Relaxed structures: P21/c MoO2(10-1) on R-3m KErS2(10-14)

4 cells of MoO2(10-1) on 3 of KErS2(10-14), with [010] along [3-2-1-1]; the film is strained by −1.4% and −3.9% in the plane and +3.3% along its normal. The learned potential PET-MAD placed the film on the substrate, for up to three pairs of terminations. DFT then relaxed up to 6 Å on each side of the interface, with the rest of the substrate held and the rest of the film rigid, and the same atoms of each slab alone.

The interface (21 Er, 21 K, 40 Mo, 80 O and 42 S atoms), relaxed in r2SCAN+rVV10:
204
Lattice="3.9795 8.597 0 -7.9591 8.597 0 0 0 46.08" pbc="T T F"
K -3.974 6.032 6.742
K 0.006 6.032 6.742
S -5.966 8.497 6.738
S -1.987 8.497 6.738
S 1.993 8.497 6.738
K -3.974 14.629 6.742
Er 0 1.643 7.13
S -1.988 3.563 7.096
Er -3.979 10.24 7.13
Er 0 10.24 7.13
S -5.967 12.16 7.096
S -1.988 12.16 7.096
S 0.001 1.759 9.78
Er -1.99 3.681 9.848
K -5.967 7.913 9.849
K -1.988 7.913 9.849
K 1.992 7.913 9.849
S -3.979 10.355 9.78
S 0.001 10.355 9.78
Er -5.97 12.278 9.848
Er -1.99 12.278 9.848
S -3.98 5.531 10.025
S 0 5.531 10.025
S -3.98 14.128 10.025
S -1.99 3.672 12.63
S -5.969 12.269 12.63
S -1.99 12.269 12.63
K 0 1.228 12.816
Er -3.979 5.527 12.816
Er 0 5.527 12.816
K -3.979 9.825 12.816
K 0 9.825 12.816
Er -3.979 14.124 12.816
S -5.969 7.382 13.002
S -1.99 7.382 13.002
S 1.99 7.382 13.002
S -3.979 5.514 15.543
S 0 5.514 15.543
S -3.979 14.111 15.543
K -1.99 3.071 15.729
Er -5.969 7.369 15.729
Er -1.99 7.369 15.729
Er 1.99 7.369 15.729
K -5.969 11.668 15.729
K -1.99 11.668 15.729
S 0 0.627 15.915
S -3.979 9.224 15.915
S 0 9.224 15.915
S -5.969 7.356 18.455
S -1.99 7.356 18.455
S 1.99 7.356 18.455
Er 0 0.614 18.642
K -3.979 4.913 18.642
K 0 4.913 18.642
Er -3.979 9.211 18.642
Er 0 9.211 18.642
K -3.979 13.51 18.642
S -1.99 2.469 18.828
S -5.969 11.066 18.828
S -1.99 11.066 18.828
S -0.044 9.168 21.304
S 0.025 0.581 21.369
S -3.955 9.166 21.365
Er -2.006 2.427 21.542
K -2.005 6.687 21.478
K 2.022 6.724 21.509
Er -5.952 11.034 21.529
Er -1.988 11.063 21.602
K -5.976 6.763 21.661
S -0.041 4.242 21.79
S -3.932 12.927 21.767
S -3.984 4.303 22.045
S 1.957 10.752 24.131
K 0.039 8.335 24.157
S -5.772 10.932 24.198
S -2.134 10.901 24.341
S 1.784 5.818 24.39
Er 0.059 3.854 24.533
K -4.006 8.467 24.479
Er -4.041 12.932 24.522
K -7.881 8.691 24.948
Er -0.043 12.38 24.884
S -1.929 14.771 25.113
S -1.8 5.449 26.016
O 0.088 2.648 26.491
O -0.305 8.646 26.549
O 2.361 7.298 26.607
O -5.833 9.369 26.751
O 1.045 11.518 26.804
O -4.016 13.497 26.797
O -3.131 8.544 26.881
O -1.143 12.707 26.86
Mo -2.241 14.256 27.5
Mo -1.288 3.606 27.72
Mo -4.347 9.954 27.747
Mo -3.502 4.373 27.926
Mo 0.893 7.84 27.853
Mo -1.607 8.744 27.878
Mo -6.555 10.856 27.899
Mo -4.534 15.055 27.882
O -4.467 6.09 28.553
O -2.397 10.353 28.612
O 0.517 3.914 28.679
O -2.879 15.753 28.695
O 2.516 8.138 28.875
O 0.135 9.255 28.922
O -4.911 11.482 28.854
O -1.914 4.941 28.992
O -1.61 2.287 29.148
O 0.331 6.557 29.1
O -4.628 8.822 29.217
O -2.628 13.108 29.167
O -2.119 7.575 29.294
O -7.11 9.749 29.289
O -0.135 11.909 29.384
O -5.136 14.052 29.358
Mo 1.009 5.059 30.238
Mo -3.969 7.194 30.172
Mo -1.969 11.553 30.218
Mo -1.178 6.085 30.348
Mo -6.175 8.207 30.31
Mo 3.015 9.396 30.269
Mo -4.147 12.545 30.322
Mo 0.828 10.407 30.365
O -3.014 5.749 31.245
O -1.004 10.049 31.246
O -5.989 12.191 31.249
O -3.974 16.465 31.241
O -5.481 6.678 31.34
O -0.493 4.567 31.412
O 1.505 8.884 31.427
O -3.48 11.001 31.371
O -0.261 1.895 31.669
O 1.712 6.187 31.671
O -3.267 8.319 31.657
O -1.282 12.62 31.678
O -2.652 3.031 31.811
O -0.661 7.34 31.8
O -5.666 9.456 31.797
O -3.661 13.754 31.817
Mo -3.634 4.568 32.704
Mo -1.644 8.867 32.704
Mo -6.618 11.016 32.704
Mo -4.629 15.314 32.704
Mo -0.918 3.323 32.844
Mo 1.072 7.622 32.844
Mo -3.902 9.771 32.844
Mo -1.913 14.07 32.844
O -1.895 4.855 33.777
O 0.094 9.154 33.777
O -4.88 11.303 33.777
O -2.89 15.602 33.777
O 0.673 3.835 33.916
O -4.301 5.984 33.916
O 2.663 8.133 33.916
O -2.312 10.282 33.916
O -2.084 7.623 34.17
O -7.058 9.773 34.17
O -0.094 11.922 34.17
O -5.069 14.071 34.17
O -1.58 2.155 34.318
O 0.41 6.453 34.318
O -4.564 8.602 34.318
O -2.575 12.901 34.318
Mo -1.394 6.085 35.2
Mo -6.368 8.234 35.2
Mo 0.596 10.383 35.2
Mo -4.379 12.533 35.2
Mo 1.366 4.962 35.303
Mo -3.608 7.112 35.303
Mo 3.356 9.261 35.303
Mo -1.618 11.41 35.303
O -0.453 4.599 36.319
O -5.427 6.748 36.319
O 1.537 8.897 36.319
O -3.437 11.046 36.319
O -2.918 5.597 36.417
O -0.929 9.896 36.417
O -5.903 12.045 36.417
O -3.913 16.343 36.417
O -0.72 7.155 36.786
O -5.695 9.305 36.786
O 1.269 11.454 36.786
O -3.705 13.603 36.786
O -0.177 1.822 36.898
O 1.813 6.121 36.898
O -3.162 8.27 36.898
O -1.172 12.569 36.898
Mo -1.026 3.444 37.675
Mo 0.963 7.743 37.675
Mo -4.011 9.892 37.675
Mo -2.021 14.19 37.675
Mo -3.385 4.427 37.772
Mo -1.395 8.726 37.772
Mo -6.369 10.875 37.772
Mo -4.38 15.173 37.772
O 0.413 3.24 38.929
O -4.561 5.389 38.929
O 2.403 7.539 38.929
O -2.572 9.688 38.929
O -2.139 4.008 39.132
O -0.149 8.307 39.132
O -5.123 10.456 39.132
O -3.133 14.755 39.132

The strained slab of P21/c MoO2(10-1) alone (40 Mo and 80 O atoms), relaxed in r2SCAN+rVV10:
120
Lattice="3.9795 8.597 0 -7.9591 8.597 0 0 0 25.92" pbc="T T F"
O 0.071 2.596 6.758
O -2.497 3.664 6.765
O 2.061 6.894 6.758
O -0.507 7.962 6.765
O -2.914 9.044 6.758
O -5.482 10.112 6.765
O -0.924 13.342 6.758
O -3.492 14.41 6.765
Mo -1.06 3.495 8.021
Mo 0.93 7.793 8.021
Mo -4.045 9.943 8.021
Mo -2.055 14.241 8.021
Mo -3.559 4.528 8.122
Mo -1.57 8.827 8.122
Mo -6.544 10.976 8.122
Mo -4.554 15.274 8.122
O 0.698 4.128 8.689
O -4.276 6.277 8.689
O 2.688 8.426 8.689
O -2.286 10.575 8.689
O -1.785 5.178 8.753
O -6.76 7.328 8.753
O 0.205 9.477 8.753
O -4.77 11.626 8.753
O -1.566 2.438 9.435
O 0.423 6.736 9.435
O -4.551 8.886 9.435
O -2.561 13.184 9.435
O -2.11 7.679 9.5
O -7.084 9.828 9.5
O -0.12 11.977 9.5
O -5.094 14.127 9.5
Mo 1.03 5.11 10.443
Mo -3.945 7.259 10.443
Mo 3.019 9.408 10.443
Mo -1.955 11.558 10.443
Mo -1.165 6.109 10.518
Mo -6.139 8.258 10.518
Mo 0.825 10.408 10.518
Mo -4.149 12.557 10.518
O -2.995 5.702 11.357
O -1.005 10.001 11.357
O -5.98 12.15 11.357
O -3.99 16.448 11.357
O -0.524 4.527 11.508
O -5.499 6.677 11.508
O 1.465 8.826 11.508
O -3.509 10.975 11.508
O -0.282 1.852 11.88
O 1.708 6.151 11.88
O -3.267 8.3 11.88
O -1.277 12.598 11.88
O -2.672 3.002 11.99
O -0.682 7.301 11.99
O -5.657 9.45 11.99
O -3.667 13.748 11.99
Mo -3.635 4.573 12.887
Mo -1.645 8.872 12.887
Mo -6.62 11.021 12.887
Mo -4.63 15.319 12.887
Mo -0.919 3.328 13.026
Mo 1.071 7.627 13.026
Mo -3.903 9.776 13.026
Mo -1.914 14.075 13.026
O -1.896 4.86 13.96
O 0.093 9.159 13.96
O -4.881 11.308 13.96
O -2.891 15.606 13.96
O 0.672 3.84 14.099
O -4.303 5.989 14.099
O 2.662 8.138 14.099
O -2.313 10.287 14.099
O -2.085 7.628 14.353
O -7.059 9.777 14.353
O -0.095 11.927 14.353
O -5.07 14.076 14.353
O -1.581 2.159 14.501
O 0.409 6.458 14.501
O -4.566 8.607 14.501
O -2.576 12.906 14.501
Mo -1.395 6.09 15.382
Mo -6.37 8.239 15.382
Mo 0.595 10.388 15.382
Mo -4.38 12.537 15.382
Mo 1.365 4.967 15.486
Mo -3.609 7.116 15.486
Mo 3.355 9.266 15.486
Mo -1.62 11.415 15.486
O -0.454 4.604 16.501
O -5.428 6.753 16.501
O 1.536 8.902 16.501
O -3.439 11.051 16.501
O -2.919 5.602 16.599
O -0.93 9.9 16.599
O -5.904 12.05 16.599
O -3.914 16.348 16.599
O -0.721 7.16 16.968
O -5.696 9.309 16.968
O 1.268 11.459 16.968
O -3.706 13.608 16.968
O -0.178 1.827 17.081
O 1.811 6.126 17.081
O -3.163 8.275 17.081
O -1.173 12.573 17.081
Mo -1.028 3.449 17.858
Mo 0.962 7.747 17.858
Mo -4.012 9.897 17.858
Mo -2.022 14.195 17.858
Mo -3.386 4.432 17.955
Mo -1.396 8.73 17.955
Mo -6.37 10.88 17.955
Mo -4.381 15.178 17.955
O 0.412 3.245 19.111
O -4.562 5.394 19.111
O 2.402 7.544 19.111
O -2.573 9.693 19.111
O -2.14 4.013 19.315
O -0.15 8.312 19.315
O -5.124 10.461 19.315
O -3.135 14.759 19.315
